Relaxed point defects in TaNbC (P21/m)

Each is one defect in a periodic cell, named by the atoms that it adds and removes. Nearby atoms may have rearranged, and its site needn't be the most stable one. Unless it was free, the lattice is the bulk crystal's, which may come from another functional.

Cu in place of one Ta atom (C16CuNb16Ta15), relaxed in r2SCAN:
48
Lattice="-5.4096 -6.2452 4.9551 5.4096 -6.2452 -4.9551 5.4051 6.2452 4.969" pbc="T T T"
Ta 4.963 -2.342 -1.253
Nb 2.213 -6.989 -1.233
Ta 4.961 -5.465 -1.248
Nb 2.213 -3.94 -1.233
C 1.327 -8.572 0.003
C 4.071 -7.024 -0.008
C 1.375 -5.465 0.038
C 4.071 -3.905 -0.008
C 1.327 -2.357 0.003
C 6.738 -2.342 0.018
C 4.069 -0.791 -0.006
C 9.49 -0.782 0.002
Nb 3.151 -8.573 1.243
Ta 0.427 -6.997 1.227
Ta 0.427 -3.932 1.227
Nb 3.151 -2.356 1.243
Ta 0.45 -10.133 1.254
Nb 3.181 -5.465 1.265
Ta 5.866 -3.903 1.26
Nb 8.549 -2.313 1.279
Ta 0.45 -0.796 1.254
Ta 5.839 -0.769 1.269
Nb 3.168 0.781 1.26
Nb 8.562 0.781 1.25
Cu 4.963 0.781 3.632
Nb -3.156 -7.031 3.728
Nb 2.25 -7.027 3.717
Ta -0.451 -5.465 3.704
Ta 4.969 -5.465 3.709
Nb -3.156 -3.898 3.728
Nb 2.25 -3.902 3.717
Ta -0.447 -2.342 3.702
Ta 4.947 -2.298 3.721
Nb 2.292 -0.769 3.729
Nb 2.292 2.331 3.729
Ta 4.947 3.86 3.721
C -1.341 -3.893 4.949
C -4.066 -5.465 4.972
C 1.336 -5.465 4.963
C 4.08 -3.901 4.957
C 1.328 -2.341 4.973
C 4.044 -0.821 4.99
C 1.343 0.781 4.965
C 4.044 2.382 4.99
Ta 0.43 -3.915 6.224
Nb 3.139 -2.371 6.234
Ta 0.456 -0.781 6.215
Nb 3.186 0.781 6.181

Cu in place of one Nb atom (C16CuNb15Ta16), relaxed in r2SCAN:
48
Lattice="-5.4096 -6.2452 4.9551 5.4096 -6.2452 -4.9551 5.4051 6.2452 4.969" pbc="T T T"
Ta 4.976 -2.365 -1.274
Nb 2.251 -7.045 -1.236
Ta 4.964 -5.465 -1.248
Nb 2.251 -3.884 -1.236
C 1.34 -8.603 0.015
C 4.063 -7.029 0.003
C 1.33 -5.465 -0.003
C 4.063 -3.9 0.003
C 1.34 -2.326 0.015
C 6.743 -2.342 0.013
C 4.094 -0.814 -0.028
C 9.484 -0.78 0.013
Nb 3.167 -8.64 1.238
Ta 0.447 -7.031 1.245
Nb 3.149 -5.465 1.248
Ta 0.447 -3.898 1.245
Nb 3.167 -2.289 1.238
Ta 0.477 -10.179 1.252
Ta 5.854 -3.901 1.268
Nb 8.56 -2.344 1.258
Ta 5.812 -0.77 1.257
Ta 0.477 -0.75 1.252
Cu 3.163 0.781 1.318
Nb 8.558 0.781 1.253
Nb -3.138 -6.993 3.747
Nb 2.238 -7.024 3.727
Ta -0.479 -5.465 3.728
Ta 4.929 -5.465 3.698
Nb -3.138 -3.936 3.747
Nb 2.238 -3.905 3.727
Ta 4.963 -2.353 3.717
Ta -0.433 -2.319 3.682
Nb 2.262 -0.767 3.708
Ta 4.943 0.781 3.701
Nb 2.262 2.329 3.708
Ta 4.963 3.914 3.717
C -4.11 -5.465 4.941
C -1.315 -3.87 4.927
C 1.318 -5.465 4.977
C 4.075 -3.904 4.968
C 1.334 -2.342 4.968
C 4.075 -0.79 4.963
C 1.33 0.781 4.978
C 4.075 2.351 4.963
Ta 0.402 -3.914 6.213
Nb 3.15 -2.34 6.213
Ta 0.445 -0.783 6.223
Nb 3.155 0.781 6.209

Cu in place of one C atom (C15CuNb16Ta16), relaxed in r2SCAN:
48
Lattice="-5.4096 -6.2452 4.9551 5.4096 -6.2452 -4.9551 5.4051 6.2452 4.969" pbc="T T T"
Nb 2.269 -6.993 -1.238
Ta 4.968 -5.462 -1.238
Nb 2.269 -3.931 -1.238
Ta 4.98 -2.348 -1.228
C 1.337 -8.563 0.01
C 4.079 -7.018 0.009
C 1.335 -5.462 0.015
C 4.078 -3.906 0.009
C 1.337 -2.36 0.01
C 6.747 -2.347 0.017
C 4.092 -0.785 0.024
C 9.471 -0.787 -0.012
Nb 3.151 -8.59 1.244
Nb 3.151 -2.333 1.245
Nb 8.553 -2.35 1.239
Nb 8.591 0.784 1.231
Ta 0.434 -6.998 1.263
Nb 3.153 -5.462 1.251
Ta 0.434 -3.925 1.263
Ta 5.856 -3.908 1.264
Ta 5.9 -0.79 1.28
Ta 0.372 -10.022 1.355
Ta 0.372 -0.901 1.355
Nb 3.313 0.784 1.365
Nb -3.075 -7.164 3.605
Ta 4.819 -5.462 3.604
Nb -3.075 -3.759 3.605
Nb 2.219 -7.035 3.711
Ta -0.466 -5.462 3.734
Nb 2.219 -3.889 3.711
Ta -0.43 -2.33 3.727
Ta 4.97 -2.342 3.716
Nb 2.253 -0.768 3.725
Ta 4.97 0.784 3.718
Nb 2.253 2.335 3.724
Ta 4.97 3.909 3.716
C 4.062 -3.892 4.943
Cu -4.027 -5.461 4.951
C 1.339 -5.462 4.972
C -1.317 -3.893 4.979
C 1.338 -2.331 4.972
C 4.072 -0.772 4.957
C 1.334 0.784 4.972
C 4.072 2.339 4.957
Ta 0.491 -3.888 6.235
Nb 3.143 -2.328 6.194
Ta 0.447 -0.77 6.219
Nb 3.147 0.784 6.204
